Relaxed structures: P63/mmc Ti2AlC(0001) on Fd-3m ZnFe2O4(111)

8 cells of Ti2AlC(0001) on 2 of ZnFe2O4(111), with [11-20] along [1-10]; the film is strained by −2.4% and −3.0% in the plane and +1.5% along its normal. The learned potential PET-MAD placed the film on the substrate, for up to three pairs of terminations. DFT then relaxed up to 6 Å on each side of the interface, with the rest of the substrate held and the rest of the film rigid, and the same atoms of each slab alone.

The slab of Fd-3m ZnFe2O4(111) alone (40 Fe, 80 O and 20 Zn atoms), relaxed in r2SCAN+rVV10:
140
Lattice="5.9218 0 0 0 10.3153 0 0 0 40.32" pbc="T T F"
O 3.689 1.319 7.034
Fe 4.37 2.415 8.248
Zn 3.238 10.259 8.247
Zn 1.456 4.38 9.074
O 5.764 3.353 9.177
O 3.119 3.445 9.325
O 2.797 8.77 9.337
O 1.508 6.214 9.416
O 4.545 6.098 9.483
O 1.605 0.912 9.576
O 4.476 1.043 9.591
Fe 3.05 7.052 10.192
Fe 0.076 1.738 10.507
Fe 4.412 4.43 10.483
Fe 0.087 6.781 10.537
Fe 3.021 1.814 10.643
Fe 1.712 9.608 10.635
O 1.432 7.886 11.433
O 4.504 2.749 11.529
O 3.111 5.348 11.635
O 4.484 7.673 11.566
O 0.226 0.148 11.684
O 1.498 2.542 11.655
O 5.806 5.266 11.69
O 2.918 0.214 11.815
Zn 1.544 4.413 12.312
Zn 4.542 9.5 12.274
Fe 4.403 6.14 12.872
Fe 1.487 0.986 12.953
Zn 4.449 2.721 13.496
Zn 1.475 7.86 13.458
O 4.441 4.566 14.144
O 1.481 9.723 14.144
O 0.118 1.772 14.15
O 2.842 1.772 14.15
O 1.481 4.419 14.247
O 3.079 6.929 14.15
O 5.803 6.929 14.15
O 4.441 9.576 14.247
Fe 0 0.116 15.311
Fe 2.961 0.116 15.311
Fe 1.481 2.695 15.311
Fe 0 5.274 15.311
Fe 2.961 5.274 15.311
Fe 4.441 7.853 15.311
O 1.481 0.972 16.375
O 4.441 6.129 16.375
O 4.441 0.825 16.478
O 0.118 3.619 16.472
O 2.842 3.619 16.472
O 1.481 5.982 16.478
O 3.079 8.776 16.472
O 5.803 8.776 16.472
Zn 4.441 2.681 17.129
Zn 1.481 7.838 17.129
Fe 1.481 4.395 17.735
Fe 4.441 9.553 17.735
Zn 1.481 0.952 18.341
Zn 4.441 6.109 18.341
O 3.079 0.014 18.999
O 5.803 0.014 18.999
O 1.481 2.808 18.993
O 0.118 5.171 18.999
O 2.842 5.171 18.999
O 4.441 7.965 18.993
O 4.441 2.661 19.096
O 1.481 7.818 19.096
Fe 4.441 0.937 20.16
Fe 0 3.516 20.16
Fe 2.961 3.516 20.16
Fe 1.481 6.095 20.16
Fe 0 8.674 20.16
Fe 2.961 8.674 20.16
O 1.481 4.371 21.223
O 4.441 9.529 21.223
O 3.079 1.861 21.32
O 5.803 1.861 21.32
O 4.441 4.224 21.326
O 0.118 7.018 21.32
O 2.842 7.018 21.32
O 1.481 9.382 21.326
Zn 1.481 0.923 21.978
Zn 4.441 6.08 21.978
Fe 4.441 2.637 22.584
Fe 1.481 7.795 22.584
Zn 1.481 4.351 23.19
Zn 4.441 9.509 23.19
O 4.441 1.05 23.842
O 3.079 3.413 23.848
O 5.803 3.413 23.848
O 1.481 6.207 23.842
O 0.118 8.571 23.848
O 2.842 8.571 23.848
O 1.481 0.903 23.945
O 4.441 6.06 23.945
Fe 0 1.758 25.009
Fe 2.961 1.758 25.009
Fe 4.441 4.337 25.009
Fe 0 6.916 25.009
Fe 2.961 6.916 25.009
Fe 1.481 9.494 25.009
O 4.441 2.613 26.072
O 1.481 7.771 26.072
O 0.118 0.103 26.169
O 2.842 0.103 26.169
O 1.481 2.466 26.175
O 3.079 5.26 26.169
O 5.803 5.26 26.169
O 4.441 7.624 26.175
Zn 1.488 4.308 26.836
Zn 4.438 9.489 26.841
Fe 4.428 6.027 27.393
Fe 1.443 0.877 27.482
Zn 4.521 2.614 28.006
Zn 1.583 7.849 28.03
O 5.899 6.841 28.544
O 0.153 1.7 28.728
O 2.886 1.755 28.659
O 4.47 4.462 28.686
O 3.158 6.888 28.673
O 1.564 4.295 28.803
O 4.409 9.473 28.847
O 1.524 9.648 28.783
Fe 0.07 5.189 29.715
Fe 4.665 7.771 29.693
Fe 3.089 0.211 29.798
Fe 1.489 2.587 29.923
Fe 3.032 5.285 29.891
Fe 0.122 10.261 30.197
O 1.5 5.988 30.84
O 4.568 6.135 30.803
O 1.602 0.923 30.88
O 4.481 0.82 30.965
O 0.14 3.591 31.08
O 5.747 8.574 31.052
O 2.824 3.662 31.201
Zn 4.421 2.655 31.264
Zn 0.154 7.046 32.103
Fe 1.398 4.603 32.203
O 0.64 5.726 33.332

The strained slab of P63/mmc Ti2AlC(0001) alone (16 Al, 16 C and 32 Ti atoms), relaxed in r2SCAN+rVV10:
64
Lattice="5.9218 0 0 0 10.3153 0 0 0 25.6" pbc="T T F"
Ti 1.535 0.801 7.039
Ti 4.496 0.801 7.039
Ti 0.054 3.38 7.039
Ti 3.016 3.38 7.039
Ti 1.535 5.959 7.039
Ti 4.496 5.958 7.039
Ti 0.055 8.537 7.039
Ti 3.015 8.537 7.039
C 1.535 2.518 8.198
C 4.496 2.518 8.198
C 0.055 5.097 8.198
C 3.015 5.097 8.198
C 1.535 7.676 8.198
C 4.496 7.676 8.198
C 0.055 10.255 8.198
C 3.015 10.255 8.198
Ti 0.055 1.657 9.384
Ti 3.015 1.657 9.385
Ti 1.535 4.236 9.384
Ti 4.496 4.236 9.385
Ti 0.055 6.815 9.385
Ti 3.015 6.815 9.385
Ti 1.535 9.394 9.385
Ti 4.496 9.394 9.385
Al 1.534 0.791 11.674
Al 4.495 0.791 11.674
Al 0.053 3.37 11.674
Al 3.014 3.37 11.674
Al 1.534 5.949 11.674
Al 4.495 5.949 11.674
Al 0.053 8.528 11.674
Al 3.014 8.528 11.674
Ti 0.058 1.654 13.944
Ti 3.019 1.654 13.944
Ti 1.539 4.233 13.944
Ti 4.5 4.233 13.944
Ti 0.058 6.812 13.944
Ti 3.019 6.812 13.944
Ti 1.539 9.39 13.944
Ti 4.5 9.39 13.944
C 1.539 2.515 15.114
C 4.5 2.515 15.114
C 0.059 5.094 15.114
C 3.02 5.094 15.114
C 1.539 7.673 15.114
C 4.5 7.673 15.114
C 0.059 10.252 15.114
C 3.02 10.252 15.114
Ti 1.539 0.796 16.294
Ti 4.5 0.796 16.294
Ti 0.059 3.375 16.294
Ti 3.019 3.375 16.294
Ti 1.539 5.954 16.294
Ti 4.5 5.954 16.294
Ti 0.059 8.532 16.294
Ti 3.019 8.532 16.294
Al 0.063 1.655 18.554
Al 3.024 1.655 18.554
Al 1.544 4.234 18.554
Al 4.505 4.234 18.554
Al 0.063 6.813 18.554
Al 3.024 6.813 18.554
Al 1.544 9.391 18.554
Al 4.505 9.391 18.554

The slab of Fd-3m ZnFe2O4(111) alone (40 Fe, 80 O and 20 Zn atoms), relaxed in r2SCAN+rVV10:
140
Lattice="5.9218 0 0 0 10.3153 0 0 0 40.32" pbc="T T F"
O 3.695 1.313 7.034
Fe 4.369 2.414 8.246
Zn 3.246 10.254 8.245
Zn 1.454 4.381 9.072
O 5.763 3.353 9.176
O 3.117 3.445 9.321
O 2.798 8.769 9.336
O 1.508 6.215 9.416
O 4.543 6.099 9.483
O 1.605 0.913 9.574
O 4.477 1.044 9.591
Fe 3.049 7.051 10.195
Fe 0.076 1.739 10.506
Fe 4.413 4.429 10.48
Fe 0.086 6.782 10.536
Fe 3.021 1.814 10.642
Fe 1.712 9.609 10.634
O 1.431 7.887 11.432
O 4.504 2.75 11.528
O 3.111 5.349 11.632
O 4.484 7.673 11.566
O 0.226 0.149 11.683
O 1.498 2.542 11.654
O 5.806 5.266 11.689
O 2.918 0.214 11.814
Zn 1.544 4.413 12.311
Zn 4.542 9.501 12.274
Fe 4.403 6.14 12.871
Fe 1.487 0.986 12.952
Zn 4.449 2.72 13.495
Zn 1.475 7.861 13.457
O 0.118 1.772 14.15
O 2.842 1.772 14.15
O 4.441 4.566 14.144
O 3.079 6.929 14.15
O 5.803 6.929 14.15
O 1.481 9.723 14.144
O 1.481 4.419 14.247
O 4.441 9.576 14.247
Fe 0 0.116 15.31
Fe 2.961 0.116 15.31
Fe 1.481 2.695 15.31
Fe 0 5.274 15.31
Fe 2.961 5.274 15.31
Fe 4.441 7.853 15.31
O 1.481 0.972 16.374
O 4.441 6.129 16.374
O 4.441 0.825 16.477
O 0.118 3.619 16.471
O 2.842 3.619 16.471
O 1.481 5.982 16.477
O 3.079 8.776 16.471
O 5.803 8.776 16.471
Zn 4.441 2.681 17.129
Zn 1.481 7.838 17.129
Fe 1.481 4.395 17.735
Fe 4.441 9.553 17.735
Zn 1.481 0.952 18.341
Zn 4.441 6.109 18.341
O 3.079 0.014 18.999
O 5.803 0.014 18.999
O 1.481 2.808 18.992
O 0.118 5.171 18.999
O 2.842 5.171 18.999
O 4.441 7.965 18.992
O 4.441 2.661 19.096
O 1.481 7.818 19.096
Fe 4.441 0.937 20.159
Fe 0 3.516 20.159
Fe 2.961 3.516 20.159
Fe 1.481 6.095 20.159
Fe 0 8.674 20.159
Fe 2.961 8.674 20.159
O 1.481 4.371 21.223
O 4.441 9.529 21.223
O 3.079 1.861 21.32
O 5.803 1.861 21.32
O 4.441 4.224 21.326
O 0.118 7.018 21.32
O 2.842 7.018 21.32
O 1.481 9.382 21.326
Zn 1.481 0.923 21.977
Zn 4.441 6.08 21.977
Fe 4.441 2.637 22.584
Fe 1.481 7.795 22.584
Zn 1.481 4.351 23.19
Zn 4.441 9.509 23.19
O 4.441 1.05 23.841
O 3.079 3.413 23.847
O 5.803 3.413 23.847
O 1.481 6.207 23.841
O 0.118 8.571 23.847
O 2.842 8.571 23.847
O 1.481 0.903 23.944
O 4.441 6.06 23.944
Fe 0 1.758 25.008
Fe 2.961 1.758 25.008
Fe 4.441 4.337 25.008
Fe 0 6.916 25.008
Fe 2.961 6.916 25.008
Fe 1.481 9.494 25.008
O 4.441 2.613 26.072
O 1.481 7.771 26.072
O 0.118 0.103 26.169
O 2.842 0.103 26.169
O 1.481 2.466 26.175
O 3.079 5.26 26.169
O 5.803 5.26 26.169
O 4.441 7.624 26.175
Zn 1.488 4.308 26.835
Zn 4.438 9.489 26.841
Fe 4.428 6.027 27.393
Fe 1.443 0.877 27.481
Zn 4.521 2.614 28.005
Zn 1.583 7.849 28.029
O 5.899 6.841 28.544
O 0.153 1.7 28.728
O 2.886 1.755 28.659
O 4.47 4.462 28.685
O 3.158 6.889 28.673
O 1.563 4.296 28.802
O 4.409 9.473 28.847
O 1.524 9.648 28.782
Fe 0.07 5.189 29.714
Fe 4.665 7.771 29.693
Fe 3.089 0.211 29.798
Fe 1.488 2.587 29.923
Fe 3.032 5.285 29.89
Fe 0.122 10.262 30.197
O 1.499 5.988 30.84
O 4.568 6.135 30.803
O 1.602 0.923 30.88
O 4.481 0.821 30.964
O 0.14 3.591 31.079
O 5.748 8.574 31.051
O 2.824 3.662 31.201
Zn 4.421 2.655 31.264
Zn 0.156 7.047 32.103
Fe 1.398 4.604 32.202
O 0.641 5.727 33.332

The slab of Fd-3m ZnFe2O4(111) alone (40 Fe, 80 O and 20 Zn atoms), relaxed in r2SCAN+rVV10:
140
Lattice="5.9218 0 0 0 10.3153 0 0 0 40.32" pbc="T T F"
O 5.858 2.534 6.929
Zn 1.372 2.808 8.072
Fe 4.611 2.7 8.173
O 3.014 3.299 8.891
Zn 4.47 9.578 9.134
O 4.45 1.149 9.376
O 2.882 8.653 9.438
O 1.448 1.104 9.476
O 5.766 3.525 9.489
O 0.129 8.658 9.46
O 4.49 6.232 9.589
Fe 1.503 9.643 10.295
Fe 2.929 1.883 10.467
Fe 4.568 4.561 10.535
Fe 5.912 1.889 10.587
Fe 3.103 7.157 10.563
Fe 5.837 7.179 10.597
O 4.347 2.789 11.499
O 1.515 7.755 11.474
O 2.805 0.235 11.617
O 3.117 5.398 11.604
O 0.134 0.252 11.658
O 1.49 2.591 11.675
O 5.842 5.449 11.7
O 4.451 7.786 11.805
Zn 1.525 4.462 12.277
Zn 4.428 9.7 12.317
Fe 1.492 0.981 12.893
Fe 4.447 6.15 12.942
Zn 4.433 2.709 13.49
Zn 1.48 7.861 13.472
O 4.441 4.566 14.147
O 1.481 9.723 14.147
O 0.118 1.772 14.153
O 2.842 1.772 14.153
O 3.079 6.929 14.153
O 5.803 6.929 14.153
O 1.481 4.419 14.25
O 4.441 9.576 14.25
Fe 0 0.116 15.314
Fe 2.961 0.116 15.314
Fe 1.481 2.695 15.314
Fe 0 5.274 15.314
Fe 2.961 5.274 15.314
Fe 4.441 7.853 15.314
O 1.481 0.972 16.377
O 4.441 6.129 16.377
O 4.441 0.825 16.48
O 0.118 3.619 16.474
O 2.842 3.619 16.474
O 1.481 5.982 16.48
O 3.079 8.776 16.474
O 5.803 8.776 16.474
Zn 4.441 2.681 17.132
Zn 1.481 7.838 17.132
Fe 1.481 4.395 17.738
Fe 4.441 9.553 17.738
Zn 1.481 0.952 18.344
Zn 4.441 6.109 18.344
O 3.079 0.014 19.002
O 5.803 0.014 19.002
O 1.481 2.808 18.996
O 0.118 5.171 19.002
O 2.842 5.171 19.002
O 4.441 7.965 18.996
O 4.441 2.661 19.099
O 1.481 7.818 19.099
Fe 4.441 0.937 20.162
Fe 0 3.516 20.162
Fe 2.961 3.516 20.162
Fe 1.481 6.095 20.162
Fe 0 8.674 20.162
Fe 2.961 8.674 20.162
O 1.481 4.371 21.226
O 4.441 9.529 21.226
O 3.079 1.861 21.323
O 5.803 1.861 21.323
O 4.441 4.224 21.329
O 0.118 7.018 21.323
O 2.842 7.018 21.323
O 1.481 9.382 21.329
Zn 1.481 0.923 21.981
Zn 4.441 6.08 21.981
Fe 4.441 2.637 22.587
Fe 1.481 7.795 22.587
Zn 1.481 4.351 23.193
Zn 4.441 9.509 23.193
O 4.441 1.05 23.845
O 1.481 6.207 23.845
O 1.481 0.903 23.948
O 3.079 3.413 23.851
O 5.803 3.413 23.851
O 4.441 6.06 23.948
O 0.118 8.571 23.851
O 2.842 8.571 23.851
Fe 0 1.758 25.011
Fe 2.961 1.758 25.011
Fe 4.441 4.337 25.011
Fe 0 6.916 25.011
Fe 2.961 6.916 25.011
Fe 1.481 9.494 25.011
O 4.441 2.613 26.075
O 1.481 7.771 26.075
O 0.118 0.103 26.172
O 2.842 0.103 26.172
O 1.481 2.466 26.178
O 3.079 5.26 26.172
O 5.803 5.26 26.172
O 4.441 7.624 26.178
Zn 1.475 4.321 26.832
Zn 4.439 9.489 26.858
Fe 1.469 0.917 27.434
Fe 4.459 6.069 27.456
Zn 4.448 2.543 28.041
Zn 1.481 7.642 27.999
O 1.481 9.519 28.597
O 0.102 1.623 28.739
O 2.859 1.603 28.697
O 4.469 4.409 28.652
O 3.089 6.787 28.705
O 5.811 6.786 28.744
O 1.415 4.226 28.819
O 4.454 9.538 28.829
Fe 2.969 5.104 29.76
Fe 0.096 10.161 29.816
Fe 2.874 10.168 29.798
Fe 1.503 2.476 29.939
Fe 0.006 5.113 29.85
Fe 4.454 7.67 30.115
O 1.488 0.78 30.788
O 2.862 3.482 30.908
O 4.435 5.883 30.902
O 3.08 8.678 30.947
O 5.84 8.661 30.959
O 1.516 5.86 31.056
Zn 1.507 7.726 31.246
O 0.132 3.615 31.399
Zn 4.413 4.128 32.201
Fe 1.713 4.313 32.261
O 3.038 4.446 33.418
